Relaxed structures from a DFT study of interstitial F at the threading mixed (a+c) dislocation in GaN (P63mc)

They can include metastable forms and reference structures, such as a clean host or a free molecule. Learned potentials proposed many of the starting structures, and made any amorphous part.

The defect in the dipole's cell (FGa336N336, charge +1), relaxed in r2SCAN with forces of up to 0.13 eV/Å left:
673
Lattice="19.2073 -19.3712 2.4399 18.9034 19.3712 -3.2153 0 0 10.3674" pbc="T T T"
N 21.733 9.215 -1.769
N 17.016 11.966 -1.791
N 23.365 11.996 -1.782
N 20.213 11.974 -1.721
N 15.641 14.805 -1.677
N 18.819 14.75 -1.596
N 21.97 14.76 -1.605
Ga 28.048 7.46 -1.537
Ga 13.744 10.066 -1.477
Ga 26.466 10.17 -1.383
N 20.659 17.536 -1.389
N 17.485 17.562 -1.369
Ga 15.322 7.25 -1.347
Ga 26.616 4.735 -1.172
Ga 24.92 7.434 -1.222
Ga 16.938 10.087 -1.22
Ga 23.321 10.161 -1.176
Ga 15.429 12.907 -1.195
Ga 24.964 12.92 -1.178
Ga 18.566 7.335 -1.125
Ga 21.768 7.39 -1.089
Ga 20.146 10.123 -1.122
Ga 18.634 12.882 -1.065
Ga 21.814 12.906 -1.061
Ga 23.499 4.665 -0.97
Ga 28.586 2.117 -0.864
Ga 20.332 4.612 -0.926
Ga 17.295 15.685 -0.902
Ga 20.429 15.672 -0.888
Ga 25.417 1.961 -0.762
Ga 22.275 1.879 -0.674
Ga 19.119 18.455 -0.663
Ga 35.349 0.969 -0.607
Ga 32.217 1.253 -0.623
Ga 19.125 1.824 -0.645
N 32.575 4.781 -0.409
N 7.089 4.647 -0.265
Ga 12.849 0.537 -0.127
Ga 34.173 3.78 -0.128
N 10.364 4.576 -0.092
Ga 9.888 0.844 0.041
N 8.872 7.4 -0.042
Ga 3.582 0.924 0.075
Ga 6.743 0.917 0.056
N 10.542 10.201 0.143
N 29.55 4.819 0.219
Ga 16.784 -3.799 0.296
Ga 5.453 3.7 0.278
Ga 8.661 3.665 0.348
N 12.131 7.311 0.257
N 13.738 4.393 0.428
N 27.984 7.484 0.402
Ga 7.215 6.472 0.468
N 13.769 10.114 0.495
F 32.004 -4.776 0.585
Ga 11.935 3.568 0.575
N 15.349 7.252 0.624
N 26.417 10.192 0.561
N 12.208 -4.769 0.714
Ga 31.184 4.106 0.665
Ga 10.434 6.406 0.667
N 24.895 7.429 0.723
N 16.947 10.096 0.744
Ga 15.402 -6.588 0.815
N 26.587 4.708 0.769
Ga 29.61 6.622 0.849
N 18.578 7.32 0.837
N 20.136 10.131 0.834
N 23.293 10.172 0.774
N 15.43 12.929 0.769
N 24.913 12.954 0.77
N 10.654 -7.433 0.87
Ga 31.389 -6.638 0.947
N 17.128 4.493 0.927
N 21.764 7.379 0.864
Ga 12.102 9.179 0.923
N 18.613 12.907 0.893
N 21.778 12.931 0.892
N 20.355 4.581 1.032
N 23.507 4.638 0.979
Ga 28.029 9.284 1.041
N 33.515 -1.668 1.068
N 28.64 2.034 1.085
Ga 13.686 6.271 1.051
N 17.227 15.712 1.056
N 20.377 15.706 1.066
N 7.568 -7.381 1.23
Ga 13.849 -4.059 1.172
N 25.451 1.912 1.194
Ga 15.32 9.126 1.247
Ga 13.784 11.955 1.205
Ga 12.286 -6.581 1.32
N 9.239 -4.662 1.264
N 30.28 -0.482 1.33
N 32.258 1.298 1.315
N 16 1.64 1.341
N 19.152 1.78 1.312
N 22.306 1.843 1.282
Ga 26.507 6.548 1.282
Ga 24.895 9.256 1.332
N 19.068 18.491 1.29
N 35.378 1.027 1.353
Ga 28.19 3.861 1.351
Ga 16.972 6.379 1.421
Ga 18.545 9.179 1.436
Ga 16.998 11.943 1.428
Ga 10.704 -9.235 1.48
N 6.186 -4.603 1.505
N 27.254 -0.765 1.462
Ga 20.202 6.445 1.548
Ga 23.376 6.491 1.5
Ga 21.74 9.224 1.464
Ga 20.201 11.966 1.508
Ga 23.368 11.993 1.454
Ga 33.522 -3.475 1.566
N 11.206 -1.982 1.56
N 21.05 -0.959 1.619
N 24.191 -0.908 1.554
Ga 15.586 3.511 1.576
Ga 25.12 3.765 1.634
Ga 15.616 14.745 1.584
Ga 18.789 14.732 1.64
Ga 21.951 14.746 1.629
N 8.071 -1.843 1.691
N 14.757 -1.364 1.691
N 17.885 -1.055 1.699
Ga 18.803 3.648 1.731
Ga 21.988 3.705 1.739
Ga 9.18 -6.5 1.773
Ga 10.842 -3.82 1.844
N 4.917 -1.827 1.781
Ga 35.185 -0.832 1.809
N 12.829 0.572 1.801
N 34.145 3.853 1.805
Ga 20.634 17.516 1.84
N 23.006 -3.702 1.891
N 26.221 -3.657 1.9
Ga 32.069 -0.633 1.888
Ga 27.108 1.115 1.898
Ga 17.468 17.532 1.855
N 19.859 -3.748 1.987
N 3.609 0.947 2.03
N 6.768 0.946 2.01
N 9.903 0.889 1.992
Ga 20.784 0.915 2.042
Ga 23.938 0.97 1.982
Ga 30.38 1.533 1.968
N 23.078 -14.721 2.135
N 24.824 -6.454 2.13
Ga 7.789 -3.703 2.14
N 29.373 -3.414 2.132
Ga 28.909 -1.476 2.115
Ga 17.655 0.831 2.085
Ga 33.854 2 2.128
N 19.908 -14.723 2.198
N 23.277 -9.221 2.248
N 21.625 -6.487 2.158
N 16.765 -3.882 2.232
Ga 14.65 0.577 2.242
N 5.48 3.726 2.236
N 21.638 -11.979 2.267
N 24.837 -11.963 2.257
N 20.098 -9.249 2.343
N 26.502 -9.194 2.319
N 18.476 -6.54 2.349
N 28.09 -6.395 2.292
Ga 4.669 -3.687 2.277
Ga 22.675 -1.83 2.327
Ga 25.815 -1.766 2.272
N 8.694 3.705 2.31
N 16.789 -14.663 2.379
N 18.481 -11.972 2.422
N 30.578 -3.462 2.395
Ga 19.531 -1.883 2.407
Ga 12.879 -1.401 2.4
Ga 9.716 -0.999 2.39
N 7.242 6.495 2.428
Ga 16.38 -2.037 2.515
Ga 3.374 -0.918 2.519
Ga 6.539 -0.925 2.467
N 11.968 3.602 2.533
N 31.06 3.752 2.476
Ga 19.624 -18.45 2.555
N 16.943 -9.259 2.601
Ga 21.471 -4.621 2.65
Ga 24.632 -4.574 2.594
N 10.47 6.434 2.634
Ga 21.485 -15.681 2.737
N 15.343 -11.938 2.732
Ga 11.568 1.701 2.722
Ga 8.394 1.822 2.739
Ga 5.226 1.856 2.73
Ga 18.344 -15.677 2.844
Ga 23.239 -7.366 2.816
N 15.345 -6.56 2.753
Ga 18.379 -4.686 2.832
Ga 27.817 -4.536 2.756
Ga 2.062 1.851 2.757
Ga 32.672 4.676 2.838
N 29.551 6.547 2.785
Ga 20.069 -12.919 2.939
Ga 23.229 -12.904 2.857
Ga 21.701 -10.151 2.927
Ga 24.879 -10.12 2.907
Ga 20.089 -7.411 2.927
Ga 26.446 -7.325 2.867
N 31.437 -6.433 2.857
N 12.128 9.195 2.895
N 13.795 -9.238 2.991
N 13.73 -3.774 2.989
Ga 7.108 4.619 2.957
N 13.74 6.294 3.028
N 27.98 9.251 2.98
Ga 18.556 -10.165 3.104
Ga 28.089 -10.117 3.061
Ga 10.366 4.531 3.121
Ga 16.944 -12.889 3.166
N 12.212 -11.89 3.172
Ga 16.971 -7.442 3.215
Ga 29.7 -7.3 3.223
N 26.453 6.5 3.225
Ga 8.856 7.381 3.175
N 15.332 9.156 3.215
N 13.75 12.048 3.169
N 12.223 -6.523 3.259
Ga 15.317 -4.723 3.311
N 28.093 3.753 3.292
N 24.865 9.239 3.277
Ga 15.42 -10.144 3.429
N 10.647 -9.201 3.421
N 33.315 -3.587 3.431
N 16.99 6.372 3.385
N 23.343 6.459 3.449
N 18.549 9.186 3.396
N 21.729 9.217 3.415
Ga 10.5 10.189 3.361
N 16.994 11.978 3.393
N 23.36 11.998 3.403
N 15.535 3.519 3.519
Ga 29.693 4.754 3.463
N 20.19 6.426 3.503
Ga 12.087 7.288 3.467
N 20.202 11.98 3.464
N 15.53 14.817 3.537
Ga 13.837 -12.799 3.568
Ga 31.645 -4.594 3.602
N 25.059 3.705 3.578
Ga 28.048 7.457 3.646
N 18.773 14.759 3.598
N 21.954 14.762 3.581
Ga 13.846 -7.444 3.653
N 9.118 -6.457 3.715
N 18.764 3.62 3.689
N 21.94 3.663 3.691
Ga 13.762 4.408 3.659
Ga 13.704 10.131 3.708
Ga 12.275 -10.103 3.847
N 10.744 -3.734 3.779
N 35.13 -0.831 3.76
N 32.093 -0.619 3.816
N 27.056 1.021 3.85
Ga 15.311 7.269 3.835
Ga 26.464 10.169 3.801
N 20.649 17.536 3.796
N 17.467 17.56 3.812
N 23.879 0.913 3.936
N 30.292 1.346 3.896
Ga 12.358 -4.724 3.961
N 17.607 0.789 4.034
N 20.731 0.865 3.994
Ga 26.616 4.729 4.012
Ga 24.92 7.432 3.962
Ga 16.926 10.097 3.963
Ga 23.319 10.161 4.008
Ga 15.392 12.917 3.989
Ga 24.961 12.92 4.006
Ga 10.721 -7.412 4.115
N 7.718 -3.652 4.085
N 28.891 -1.729 4.111
N 33.845 2.071 4.077
Ga 17.084 4.546 4.14
Ga 18.562 7.339 4.059
Ga 21.766 7.39 4.095
Ga 20.141 10.127 4.062
Ga 18.617 12.888 4.12
Ga 21.807 12.907 4.124
N 4.609 -3.645 4.227
N 25.767 -1.831 4.218
N 14.611 0.549 4.174
Ga 23.5 4.661 4.213
N 22.623 -1.887 4.278
Ga 33.493 -1.74 4.322
N 12.823 -1.324 4.335
N 9.655 -0.944 4.349
Ga 28.589 2.095 4.324
Ga 20.331 4.613 4.257
Ga 17.21 15.691 4.281
Ga 20.403 15.673 4.295
N 19.477 -1.94 4.36
N 6.478 -0.876 4.422
Ga 25.425 1.944 4.421
N 19.647 -18.422 4.512
Ga 7.594 -7.381 4.472
Ga 9.27 -4.688 4.508
N 24.594 -4.622 4.548
N 16.376 -2.117 4.464
N 3.318 -0.877 4.472
Ga 19.124 1.825 4.538
Ga 22.276 1.877 4.509
Ga 19.104 18.451 4.52
N 21.413 -4.668 4.599
Ga 30.283 -0.534 4.57
Ga 35.349 0.971 4.584
Ga 32.2 1.233 4.554
Ga 15.978 1.714 4.564
N 21.504 -15.659 4.691
Ga 6.18 -4.619 4.743
N 27.872 -4.56 4.7
Ga 27.283 -0.76 4.693
N 11.503 1.79 4.68
N 2.01 1.889 4.71
N 5.18 1.897 4.684
N 8.353 1.873 4.695
N 18.351 -15.645 4.794
N 23.24 -12.888 4.811
N 23.216 -7.386 4.772
N 26.446 -7.343 4.834
N 18.297 -4.747 4.775
Ga 11.153 -2.071 4.794
Ga 21.023 -0.919 4.847
Ga 24.164 -0.867 4.787
N 32.575 4.784 4.772
N 20.062 -12.903 4.888
N 21.687 -10.151 4.878
N 24.887 -10.119 4.866
N 20.041 -7.434 4.875
Ga 8.04 -1.878 4.919
Ga 14.727 -1.285 4.929
Ga 17.863 -0.994 4.922
N 7.09 4.649 4.919
N 18.521 -10.167 5.048
N 28.121 -10.105 5.027
Ga 4.89 -1.849 5.011
N 16.914 -12.869 5.107
Ga 22.968 -3.67 5.114
Ga 26.135 -3.601 5.098
Ga 12.849 0.538 5.056
Ga 34.168 3.776 5.052
N 10.364 4.579 5.092
N 8.874 7.407 5.143
N 16.9 -7.476 5.158
N 29.739 -7.284 5.186
N 15.196 -4.817 5.247
Ga 19.837 -3.709 5.219
Ga 9.888 0.844 5.224
Ga 6.744 0.917 5.239
Ga 18.113 -17.502 5.267
Ga 3.584 0.924 5.259
N 10.542 10.228 5.336
Ga 19.96 -14.755 5.433
Ga 23.114 -14.748 5.364
N 15.362 -10.166 5.369
Ga 21.615 -6.461 5.391
Ga 24.791 -6.423 5.359
Ga 29.414 -3.55 5.382
N 29.547 4.823 5.4
N 12.13 7.321 5.441
N 13.766 -12.851 5.508
Ga 21.665 -11.99 5.5
Ga 24.843 -11.974 5.483
Ga 23.276 -9.213 5.477
Ga 26.473 -9.191 5.541
Ga 28.018 -6.403 5.517
N 31.33 -4.402 5.501
Ga 16.783 -3.8 5.479
Ga 5.453 3.701 5.462
Ga 8.662 3.667 5.532
Ga 16.86 -14.713 5.62
Ga 20.12 -9.241 5.58
N 13.77 -7.481 5.593
Ga 18.492 -6.513 5.59
N 13.736 4.398 5.612
N 27.983 7.486 5.586
Ga 18.529 -11.99 5.661
Ga 7.217 6.475 5.651
N 13.753 10.146 5.675
N 26.416 10.193 5.744
N 12.211 -10.135 5.786
Ga 16.987 -9.271 5.843
Ga 11.935 3.57 5.758
Ga 31.184 4.119 5.85
N 15.343 7.264 5.805
N 12.207 -4.77 5.898
Ga 10.435 6.411 5.85
N 24.893 7.431 5.907
N 16.943 10.106 5.926
Ga 15.404 -11.978 5.974
Ga 15.4 -6.588 5.998
N 26.584 4.713 5.952
Ga 29.609 6.625 6.032
N 18.575 7.324 6.02
N 21.761 7.382 6.047
N 20.133 10.133 6.017
N 23.291 10.174 5.957
N 15.424 12.943 5.954
N 24.912 12.954 5.954
N 10.653 -7.433 6.053
Ga 31.314 -6.302 6.065
N 17.124 4.497 6.109
Ga 12.099 9.193 6.104
N 18.607 12.91 6.077
N 21.775 12.932 6.076
Ga 13.851 -9.27 6.236
N 20.352 4.584 6.215
N 23.502 4.644 6.161
Ga 13.685 6.277 6.233
Ga 28.029 9.286 6.224
N 17.193 15.719 6.235
N 20.365 15.707 6.248
N 33.474 -1.701 6.277
N 28.634 2.04 6.272
Ga 13.762 12.001 6.349
Ga 12.279 -11.931 6.415
N 7.566 -7.382 6.414
N 9.237 -4.662 6.448
Ga 13.848 -4.06 6.356
N 25.436 1.927 6.373
Ga 15.314 9.14 6.42
Ga 12.285 -6.581 6.504
N 30.271 -0.496 6.49
N 35.366 1.008 6.542
N 32.249 1.315 6.493
N 15.998 1.642 6.524
N 19.147 1.783 6.495
N 22.298 1.848 6.464
Ga 28.189 3.869 6.532
Ga 26.506 6.552 6.465
Ga 24.893 9.258 6.515
N 19.06 18.49 6.474
Ga 33.143 -3.577 6.592
N 27.203 -0.726 6.622
Ga 16.969 6.384 6.603
Ga 18.541 9.184 6.619
Ga 21.737 9.226 6.647
Ga 16.989 11.953 6.611
Ga 23.367 11.995 6.637
Ga 10.703 -9.236 6.664
N 6.18 -4.603 6.69
N 11.204 -1.982 6.743
N 24.164 -0.896 6.737
Ga 20.2 6.448 6.731
Ga 23.374 6.494 6.683
Ga 20.197 11.969 6.691
Ga 15.55 14.773 6.712
N 21.037 -0.955 6.802
Ga 15.586 3.512 6.76
Ga 25.114 3.774 6.815
Ga 18.767 14.736 6.811
Ga 21.943 14.747 6.81
N 8.069 -1.844 6.875
N 14.754 -1.363 6.874
N 17.879 -1.053 6.882
Ga 18.801 3.651 6.914
Ga 21.984 3.709 6.922
Ga 9.179 -6.5 6.956
Ga 10.84 -3.82 7.028
N 26.041 -3.638 7.036
N 4.912 -1.827 6.965
Ga 35.148 -0.867 6.991
N 12.828 0.572 6.985
N 34.145 3.855 6.986
Ga 17.456 17.533 7.035
Ga 20.629 17.516 7.021
N 22.954 -3.701 7.069
Ga 32.067 -0.593 7.058
Ga 27.087 1.131 7.074
Ga 30.37 1.541 7.148
N 18.057 -17.463 7.22
N 19.838 -3.747 7.169
N 29.026 -3.348 7.206
N 3.606 0.946 7.214
N 6.766 0.946 7.193
N 9.902 0.888 7.175
Ga 20.778 0.918 7.225
Ga 23.928 0.978 7.165
N 23.078 -14.722 7.319
N 21.616 -6.489 7.344
N 24.808 -6.454 7.322
Ga 7.785 -3.703 7.324
Ga 28.85 -1.441 7.284
Ga 17.652 0.832 7.268
Ga 33.855 2.002 7.307
N 19.907 -14.723 7.382
N 24.836 -11.965 7.442
N 23.273 -9.227 7.431
N 16.756 -3.882 7.415
Ga 25.787 -1.747 7.447
Ga 14.649 0.578 7.425
N 5.479 3.726 7.42
N 21.636 -11.981 7.451
N 20.096 -9.251 7.527
N 26.492 -9.197 7.505
N 18.471 -6.541 7.533
N 28.045 -6.406 7.475
Ga 4.66 -3.687 7.461
Ga 22.657 -1.827 7.508
N 8.693 3.705 7.494
N 16.787 -14.666 7.563
N 18.479 -11.974 7.606
Ga 19.521 -1.882 7.591
Ga 12.878 -1.401 7.584
Ga 9.714 -0.999 7.574
N 7.242 6.497 7.611
Ga 19.625 -18.45 7.741
Ga 16.376 -2.037 7.699
Ga 3.367 -0.919 7.702
Ga 6.536 -0.925 7.651
N 11.968 3.601 7.717
N 31.06 3.766 7.656
N 16.942 -9.26 7.784
Ga 21.441 -4.623 7.836
Ga 24.55 -4.577 7.795
Ga 27.621 -4.525 7.758
N 10.469 6.432 7.817
Ga 21.485 -15.681 7.922
N 15.343 -11.938 7.915
N 15.342 -6.56 7.937
Ga 11.567 1.7 7.906
Ga 2.058 1.849 7.94
Ga 8.392 1.822 7.923
Ga 5.224 1.856 7.913
Ga 18.344 -15.677 8.029
Ga 23.229 -12.905 8.041
Ga 23.228 -7.373 8.001
Ga 18.367 -4.687 8.017
Ga 32.675 4.678 8.023
N 29.552 6.553 7.969
Ga 20.068 -12.92 8.123
Ga 21.698 -10.154 8.111
Ga 24.875 -10.124 8.094
Ga 20.083 -7.415 8.112
Ga 26.431 -7.332 8.07
N 31.42 -6.295 8.061
Ga 7.107 4.619 8.14
N 12.134 9.188 8.079
Ga 28.092 -10.105 8.238
N 13.795 -9.239 8.175
N 13.726 -3.773 8.173
N 13.743 6.288 8.212
N 27.981 9.253 8.164
Ga 16.943 -12.89 8.349
Ga 18.554 -10.167 8.287
Ga 10.365 4.529 8.304
N 13.831 11.954 8.326
N 12.212 -11.889 8.356
Ga 16.968 -7.444 8.399
Ga 29.715 -7.252 8.373
N 12.222 -6.523 8.443
N 26.453 6.505 8.408
Ga 8.855 7.379 8.358
N 15.36 9.123 8.391
Ga 15.312 -4.723 8.496
N 28.094 3.768 8.471
N 24.867 9.24 8.46
Ga 10.49 10.168 8.539
Ga 15.419 -10.145 8.612
N 10.646 -9.201 8.605
N 33.178 -3.59 8.588
Ga 29.696 4.761 8.647
N 16.999 6.362 8.567
N 23.343 6.461 8.632
Ga 12.087 7.278 8.65
N 18.558 9.18 8.578
N 15.537 3.517 8.703
N 20.193 6.424 8.686
Ga 13.838 -12.798 8.752
Ga 13.845 -7.445 8.837
N 25.057 3.716 8.761
Ga 13.762 4.403 8.843
N 9.117 -6.457 8.899
Ga 31.481 -4.468 8.914
N 35.116 -0.836 8.942
N 18.766 3.618 8.872
N 21.94 3.665 8.875
Ga 12.275 -10.102 9.031
N 10.742 -3.734 8.962
N 32.079 -0.596 8.996
N 27.043 1.056 9.034
Ga 12.356 -4.724 9.144
N 23.878 0.921 9.121
N 30.307 1.4 9.086
N 28.861 -1.503 9.226
N 17.607 0.789 9.218
N 20.731 0.866 9.178
Ga 10.72 -7.412 9.299
N 7.716 -3.652 9.269
Ga 29.394 -3.364 9.274
N 33.855 2.08 9.257
Ga 17.087 4.54 9.325
N 4.605 -3.645 9.41
N 25.77 -1.814 9.404
N 14.611 0.549 9.357
N 19.478 -1.939 9.544
N 22.622 -1.883 9.462
Ga 33.465 -1.746 9.47
N 12.823 -1.325 9.519
N 9.654 -0.945 9.533
N 16.376 -2.117 9.648
N 6.476 -0.877 9.606
N 19.643 -18.426 9.696
Ga 7.593 -7.38 9.656
Ga 9.268 -4.688 9.692
N 3.315 -0.878 9.656
Ga 15.978 1.712 9.749
N 21.416 -4.664 9.787
N 24.602 -4.601 9.756
N 27.832 -4.484 9.763
Ga 30.29 -0.455 9.784
N 21.503 -15.659 9.875
Ga 6.177 -4.618 9.926
Ga 27.247 -0.707 9.885
N 11.503 1.789 9.863
N 2.009 1.889 9.893
N 5.179 1.897 9.868
N 8.353 1.872 9.879
N 18.349 -15.65 9.978
N 23.243 -12.885 9.996
N 23.224 -7.381 9.956
N 26.48 -7.312 10.034
N 18.299 -4.746 9.96
Ga 11.152 -2.071 9.978
Ga 21.023 -0.917 10.031
Ga 24.162 -0.863 9.967
N 20.063 -12.904 10.073
N 21.691 -10.149 10.062
N 24.896 -10.108 10.052
N 20.045 -7.433 10.059
Ga 8.039 -1.878 10.102
Ga 14.728 -1.285 10.113
Ga 17.863 -0.994 10.106
N 18.523 -10.166 10.232
N 28.122 -10.103 10.206
Ga 4.887 -1.849 10.194
N 16.915 -12.869 10.291
N 16.902 -7.475 10.341
Ga 22.972 -3.663 10.305
Ga 26.176 -3.59 10.291
Ga 18.104 -17.511 10.448
N 29.768 -7.265 10.365
N 15.197 -4.816 10.432
Ga 19.839 -3.708 10.405
Ga 23.114 -14.746 10.548
Ga 24.802 -6.413 10.539
Ga 19.959 -14.756 10.616
N 15.364 -10.165 10.553
Ga 21.62 -6.459 10.574
N 13.768 -12.849 10.692
Ga 21.666 -11.989 10.684
Ga 24.846 -11.968 10.667
Ga 23.28 -9.209 10.662
Ga 26.485 -9.171 10.726
Ga 28.051 -6.289 10.677
Ga 16.86 -14.713 10.803
Ga 18.53 -11.99 10.845
Ga 20.122 -9.24 10.764
N 13.771 -7.48 10.776
Ga 18.494 -6.512 10.773
N 12.213 -10.133 10.97
Ga 16.989 -9.27 11.027
Ga 15.406 -11.976 11.158
Ga 13.852 -9.269 11.419
Ga 12.281 -11.928 11.599
N 18.057 -17.464 12.401
